Relaxed surfaces of Ti4SiN2 (P63/mmc)

Miller indices refer to the conventional cell with roughly a = 3.0 Å, c = 22.4 Å. A slab's termination, or an adsorbate's site, needn't be the most stable one. Unless it was free, the lattice is the bulk crystal's, which may come from another functional.

A (10-11) slab (12 N, 6 Si and 24 Ti atoms, net moment 2.6 μB), relaxed in RPBE with the first 26 atoms held:
42
Lattice="3.0233 0 0 1.5116 22.6972 0 0 0 25.5364" pbc="T T F"
Ti 1.512 20.641 10.456
Ti 3.023 14.163 10.582
N 3.023 1.597 10.88
Ti 1.512 9.242 10.889
Ti 3.023 18.222 11.053
N 1.512 12.895 11.313
N 3.023 7.99 11.622
Ti 1.512 2.663 11.882
Ti 3.023 11.643 12.047
N 1.512 19.288 12.056
Ti 1.512 6.722 12.354
Ti 3.023 0.244 12.48
Si 3.023 15.991 12.551
Si 3.023 4.592 12.985
Ti 3.023 20.339 13.056
Ti 1.512 13.861 13.183
N 1.512 1.295 13.481
Ti 3.023 8.94 13.49
Ti 1.512 17.92 13.654
N 3.023 12.593 13.914
N 1.512 7.688 14.223
Ti 3.023 2.361 14.483
Ti 1.512 11.341 14.647
N 3.023 18.986 14.656
Ti 3.023 6.42 14.954
Ti 3.023 22.639 15.081
Si 3.023 16.57 7.536
Ti 1.512 14.438 8.111
N 3.023 13.109 8.609
Ti 1.512 18.509 8.59
N 3.023 19.658 9.39
Ti 1.512 11.992 9.471
Si 1.512 16.292 9.935
Ti 1.512 0.492 10.117
Ti 1.512 20.091 15.42
Si 1.512 4.291 15.602
N 3.023 0.925 16.146
Ti 1.512 8.591 16.065
Ti 1.512 2.074 16.946
N 3.023 7.474 16.927
Ti 1.512 6.145 17.425
Si 3.023 4.013 18

A (10-11) slab (12 N, 6 Si and 24 Ti atoms, net moment 2.4 μB), relaxed in RPBE with the first 32 atoms held:
42
Lattice="3.0233 0 0 1.5116 22.6972 0 0 0 25.5364" pbc="T T F"
Si 3.023 16.57 6.286
Ti 1.512 14.438 6.861
Ti 1.512 18.509 7.34
N 3.023 13.109 7.359
N 3.023 19.658 8.14
Ti 1.512 11.992 8.221
Si 1.512 16.292 8.685
Ti 1.512 0.492 8.867
Ti 1.512 20.641 9.206
Ti 3.023 14.163 9.332
N 3.023 1.597 9.63
Ti 1.512 9.242 9.639
Ti 3.023 18.222 9.803
N 1.512 12.895 10.063
N 3.023 7.99 10.372
Ti 1.512 2.663 10.632
Ti 3.023 11.643 10.797
N 1.512 19.288 10.806
Ti 1.512 6.722 11.104
Ti 3.023 0.244 11.23
Si 3.023 15.991 11.301
Si 3.023 4.592 11.735
Ti 3.023 20.339 11.806
Ti 1.512 13.861 11.933
N 1.512 1.295 12.231
Ti 3.023 8.94 12.24
Ti 1.512 17.92 12.404
N 3.023 12.593 12.664
N 1.512 7.688 12.973
Ti 3.023 2.361 13.233
Ti 1.512 11.341 13.397
N 3.023 18.986 13.406
Ti 3.023 6.44 13.698
Ti 1.512 0.07 13.956
Ti 1.512 20.148 14.124
Si 1.512 4.326 14.341
Ti 1.512 8.621 14.802
N 3.023 1.035 14.985
N 3.023 7.507 15.666
Ti 1.512 2.197 15.764
Ti 1.512 6.183 16.179
Si 3.023 4.102 16.816

A (10-11) slab with H added as an adsorbate (1 H, 24 N, 12 Si and 48 Ti atoms, net moment 4.2 μB), relaxed in RPBE with the first 64 atoms held:
85
Lattice="6.0465 0 0 1.5116 22.6972 0 0 0 25.5364" pbc="T T F"
Si 3.023 16.57 6.286
Si 6.047 16.57 6.286
Ti 1.512 14.438 6.861
Ti 4.535 14.438 6.861
Ti 1.512 18.509 7.34
Ti 4.535 18.509 7.34
N 3.023 13.109 7.359
N 6.047 13.109 7.359
N 3.023 19.658 8.14
N 6.047 19.658 8.14
Ti 1.512 11.992 8.221
Ti 4.535 11.992 8.221
Si 1.512 16.292 8.685
Si 4.535 16.292 8.685
Ti 1.512 0.492 8.867
Ti 4.535 0.492 8.867
Ti 1.512 20.641 9.206
Ti 4.535 20.641 9.206
Ti 3.023 14.163 9.332
Ti 6.047 14.163 9.332
N 3.023 1.597 9.63
N 6.047 1.597 9.63
Ti 1.512 9.242 9.639
Ti 4.535 9.242 9.639
Ti 3.023 18.222 9.803
Ti 6.047 18.222 9.803
N 1.512 12.895 10.063
N 4.535 12.895 10.063
N 3.023 7.99 10.372
N 6.047 7.99 10.372
Ti 1.512 2.663 10.632
Ti 4.535 2.663 10.632
Ti 3.023 11.643 10.797
Ti 6.047 11.643 10.797
N 1.512 19.288 10.806
N 4.535 19.288 10.806
Ti 1.512 6.722 11.104
Ti 4.535 6.722 11.104
Ti 3.023 0.244 11.23
Ti 6.047 0.244 11.23
Si 3.023 15.991 11.301
Si 6.047 15.991 11.301
Si 3.023 4.592 11.735
Si 6.047 4.592 11.735
Ti 3.023 20.339 11.806
Ti 6.047 20.339 11.806
Ti 1.512 13.861 11.933
Ti 4.535 13.861 11.933
N 1.512 1.295 12.231
N 4.535 1.295 12.231
Ti 3.023 8.94 12.24
Ti 6.047 8.94 12.24
Ti 1.512 17.92 12.404
Ti 4.535 17.92 12.404
N 3.023 12.593 12.664
N 6.047 12.593 12.664
N 1.512 7.688 12.973
N 4.535 7.688 12.973
Ti 3.023 2.361 13.233
Ti 6.047 2.361 13.233
Ti 1.512 11.341 13.397
Ti 4.535 11.341 13.397
N 3.023 18.986 13.406
N 6.047 18.986 13.406
Ti 3.023 6.441 13.698
Ti 6.047 6.441 13.698
Ti 4.535 0.079 13.946
Ti 1.512 0.045 13.961
Ti 1.528 20.175 14.112
Ti 4.518 20.174 14.112
Si 1.512 4.327 14.344
Si 4.535 4.328 14.339
Ti 1.512 8.622 14.804
Ti 4.535 8.622 14.803
N 3.029 1.042 14.98
N 6.041 1.042 14.98
H 3.023 21.053 15.093
N 3.024 7.509 15.666
N 6.046 7.509 15.666
Ti 1.512 2.191 15.758
Ti 4.535 2.201 15.762
Ti 1.512 6.189 16.181
Ti 4.535 6.183 16.18
Si 3.016 4.103 16.822
Si 6.054 4.103 16.822

A (10-11) slab (24 N, 12 Si and 48 Ti atoms, net moment 4.8 μB), relaxed in RPBE with the first 64 atoms held:
84
Lattice="6.0465 0 0 1.5116 22.6972 0 0 0 25.5364" pbc="T T F"
Si 3.023 16.57 6.286
Si 6.047 16.57 6.286
Ti 1.512 14.438 6.861
Ti 4.535 14.438 6.861
Ti 1.512 18.509 7.34
Ti 4.535 18.509 7.34
N 3.023 13.109 7.359
N 6.047 13.109 7.359
N 3.023 19.658 8.14
N 6.047 19.658 8.14
Ti 1.512 11.992 8.221
Ti 4.535 11.992 8.221
Si 1.512 16.292 8.685
Si 4.535 16.292 8.685
Ti 1.512 0.492 8.867
Ti 4.535 0.492 8.867
Ti 1.512 20.641 9.206
Ti 4.535 20.641 9.206
Ti 3.023 14.163 9.332
Ti 6.047 14.163 9.332
N 3.023 1.597 9.63
N 6.047 1.597 9.63
Ti 1.512 9.242 9.639
Ti 4.535 9.242 9.639
Ti 3.023 18.222 9.803
Ti 6.047 18.222 9.803
N 1.512 12.895 10.063
N 4.535 12.895 10.063
N 3.023 7.99 10.372
N 6.047 7.99 10.372
Ti 1.512 2.663 10.632
Ti 4.535 2.663 10.632
Ti 3.023 11.643 10.797
Ti 6.047 11.643 10.797
N 1.512 19.288 10.806
N 4.535 19.288 10.806
Ti 1.512 6.722 11.104
Ti 4.535 6.722 11.104
Ti 3.023 0.244 11.23
Ti 6.047 0.244 11.23
Si 3.023 15.991 11.301
Si 6.047 15.991 11.301
Si 3.023 4.592 11.735
Si 6.047 4.592 11.735
Ti 3.023 20.339 11.806
Ti 6.047 20.339 11.806
Ti 1.512 13.861 11.933
Ti 4.535 13.861 11.933
N 1.512 1.295 12.231
N 4.535 1.295 12.231
Ti 3.023 8.94 12.24
Ti 6.047 8.94 12.24
Ti 1.512 17.92 12.404
Ti 4.535 17.92 12.404
N 3.023 12.593 12.664
N 6.047 12.593 12.664
N 1.512 7.688 12.973
N 4.535 7.688 12.973
Ti 3.023 2.361 13.233
Ti 6.047 2.361 13.233
Ti 1.512 11.341 13.397
Ti 4.535 11.341 13.397
N 3.023 18.986 13.406
N 6.047 18.986 13.406
Ti 3.016 6.438 13.701
Ti 6.053 6.438 13.701
Ti 1.512 0.05 13.933
Ti 4.535 0.083 13.973
Ti 1.513 20.143 14.128
Ti 4.534 20.143 14.128
Si 4.535 4.332 14.246
Si 1.512 4.315 14.437
Ti 1.512 8.637 14.788
Ti 4.535 8.603 14.816
N 3.039 1.033 14.981
N 6.03 1.033 14.981
Ti 4.535 2.296 15.747
N 3.04 7.505 15.665
N 6.03 7.505 15.665
Ti 1.512 2.09 15.775
Ti 4.535 6.084 16.144
Ti 1.512 6.281 16.21
Si 2.793 4.097 16.842
Si 6.277 4.097 16.842
